Relaxed structures: Bi2S2Te

In Bi2S2Te, a fraction x of the Bi atoms was replaced by Sb. Every composition used one cell of 10 atoms with 4 of these sites, and the atoms and the lattice relaxed.

Bi2S2Te (Cm), relaxed in rVV10 (our DFT code):
{"group": "Cm", "cell": {"a": 7.292, "b": 4.211, "c": 9.931, "beta": 104.12}, "sites": [["Bi", "2a", 0.2887, 0.5, 0.3657], ["Bi", "2a", 0.4956, 0.5, 0.9861], ["S", "2a", 0.1705, 0, 0.5127], ["S", "2a", 0.3935, 0, 0.1814], ["Te", "2a", 0.0985, 0.5, 0.7946]]}

Bi2S2Te (Cm), relaxed in HSE06+D3(BJ) (our DFT code):
{"group": "Cm", "cell": {"a": 7.059, "b": 4.076, "c": 9.661, "beta": 104.11}, "sites": [["Bi", "2a", 0.0047, 0, 0.0138], ["Bi", "2a", 0.2117, 0, 0.6343], ["S", "2a", 0.1059, 0.5, 0.8188], ["S", "2a", 0.3287, 0.5, 0.4863], ["Te", "2a", 0.4022, 0, 0.2064]]}

Bi2S2Te (Cm), relaxed in LDA (CP2K):
{"group": "Cm", "cell": {"a": 7.112, "b": 4.106, "c": 9.556, "beta": 104.38}, "sites": [["Bi", "2a", 0.0052, 0, 0.0157], ["Bi", "2a", 0.2116, 0, 0.6341], ["S", "2a", 0.1058, 0.5, 0.8181], ["S", "2a", 0.3267, 0.5, 0.4801], ["Te", "2a", 0.4038, 0, 0.2116]]}

Bi3SbS4Te2 (Cm), relaxed in r2SCAN+D3(BJ) (our DFT code):
{"group": "Cm", "cell": {"a": 19.454, "b": 4.107, "c": 7.128, "beta": 97.01}, "sites": [["Bi", "2a", 0.0018, 0.5, 0.5023], ["Bi", "2a", 0.3187, 0, 0.1073], ["Bi", "2a", 0.3204, 0.5, 0.6069], ["S", "2a", 0.2469, 0, 0.4133], ["S", "2a", 0.2474, 0.5, 0.9183], ["S", "2a", 0.4103, 0.5, 0.3072], ["S", "2a", 0.4113, 0, 0.8006], ["Sb", "2a", 0.0081, 0, 0.9994], ["Te", "2a", 0.0971, 0.5, 0.1937], ["Te", "2a", 0.0977, 0, 0.7042]]}

Bi3SbS4Te2 (Cm), relaxed in HSE06+D3(BJ) (our DFT code):
{"group": "Cm", "cell": {"a": 18.799, "b": 4.051, "c": 7.027, "beta": 97.14}, "sites": [["Bi", "2a", 0.1816, 0, 0.3938], ["Bi", "2a", 0.1828, 0.5, 0.894], ["Bi", "2a", 0.4956, 0, 0.497], ["S", "2a", 0.0888, 0.5, 0.1967], ["S", "2a", 0.0898, 0, 0.6957], ["S", "2a", 0.2571, 0, 0.0846], ["S", "2a", 0.2578, 0.5, 0.5869], ["Sb", "2a", 0.4908, 0.5, 0.9993], ["Te", "2a", 0.3976, 0.5, 0.2939], ["Te", "2a", 0.3986, 0, 0.805]]}

BiSbS2Te (Cm), relaxed in r2SCAN+D3(BJ) (our DFT code):
{"group": "Cm", "cell": {"a": 19.386, "b": 4.073, "c": 7.102, "beta": 96.88}, "sites": [["Bi", "2a", 0.1788, 0.5, 0.8957], ["Bi", "2a", 0.4961, 0, 0.4978], ["S", "2a", 0.0891, 0.5, 0.1857], ["S", "2a", 0.0902, 0, 0.7108], ["S", "2a", 0.2501, 0.5, 0.5639], ["S", "2a", 0.2519, 0, 0.104], ["Sb", "2a", 0.1815, 0, 0.3867], ["Sb", "2a", 0.4968, 0.5, 0.9997], ["Te", "2a", 0.4026, 0.5, 0.2954], ["Te", "2a", 0.4033, 0, 0.8071]]}

BiSbS2Te (Cm), relaxed in HSE06+D3(BJ) (our DFT code):
{"group": "Cm", "cell": {"a": 18.739, "b": 4.019, "c": 6.996, "beta": 97.06}, "sites": [["Bi", "2a", 0.1811, 0.5, 0.8966], ["Bi", "2a", 0.4947, 0, 0.4969], ["S", "2a", 0.0894, 0.5, 0.187], ["S", "2a", 0.0907, 0, 0.7085], ["S", "2a", 0.2545, 0.5, 0.5659], ["S", "2a", 0.2563, 0, 0.105], ["Sb", "2a", 0.1829, 0, 0.3887], ["Sb", "2a", 0.4944, 0.5, 0.9992], ["Te", "2a", 0.398, 0.5, 0.2936], ["Te", "2a", 0.3985, 0, 0.8053]]}

BiSbS2Te (Cm), relaxed in LDA (CP2K):
{"group": "Cm", "cell": {"a": 18.571, "b": 4.053, "c": 7.034, "beta": 97.17}, "sites": [["Bi", "2a", 0.0067, 0.5, 0.5031], ["Bi", "2a", 0.3177, 0, 0.1053], ["S", "2a", 0.2411, 0.5, 0.8986], ["S", "2a", 0.2423, 0, 0.4287], ["S", "2a", 0.409, 0.5, 0.2967], ["S", "2a", 0.4099, 0, 0.8081], ["Sb", "2a", 0.0063, 0, 0.0009], ["Sb", "2a", 0.318, 0.5, 0.6097], ["Te", "2a", 0.1039, 0.5, 0.1949], ["Te", "2a", 0.1047, 0, 0.7071]]}

BiSb3S4Te2 (Cm), relaxed in HSE06+D3(BJ) (our DFT code):
{"group": "Cm", "cell": {"a": 18.641, "b": 3.995, "c": 6.967, "beta": 97.04}, "sites": [["Bi", "2a", 0.3203, 0.5, 0.6049], ["S", "2a", 0.243, 0, 0.394], ["S", "2a", 0.2452, 0.5, 0.9342], ["S", "2a", 0.4111, 0.5, 0.3125], ["S", "2a", 0.4115, 0, 0.7923], ["Sb", "2a", 0.0025, 0.5, 0.502], ["Sb", "2a", 0.0082, 0, 0.0022], ["Sb", "2a", 0.3171, 0, 0.1115], ["Te", "2a", 0.1003, 0, 0.699], ["Te", "2a", 0.1004, 0.5, 0.2008]]}

Sb2S2Te (Cm), relaxed in rVV10 (our DFT code):
{"group": "Cm", "cell": {"a": 7.113, "b": 4.108, "c": 9.806, "beta": 103.96}, "sites": [["S", "2a", 0.1693, 0, 0.5093], ["S", "2a", 0.3932, 0, 0.1814], ["Sb", "2a", 0.2887, 0.5, 0.3626], ["Sb", "2a", 0.4963, 0.5, 0.9889], ["Te", "2a", 0.0992, 0.5, 0.7982]]}

Sb2S2Te (Cm), relaxed in HSE06+D3(BJ) (our DFT code):
{"group": "Cm", "cell": {"a": 6.865, "b": 3.965, "c": 9.518, "beta": 103.89}, "sites": [["S", "2a", 0.1066, 0.5, 0.8192], ["S", "2a", 0.3305, 0.5, 0.4908], ["Sb", "2a", 0.003, 0, 0.0093], ["Sb", "2a", 0.2126, 0, 0.6384], ["Te", "2a", 0.4006, 0, 0.2019]]}
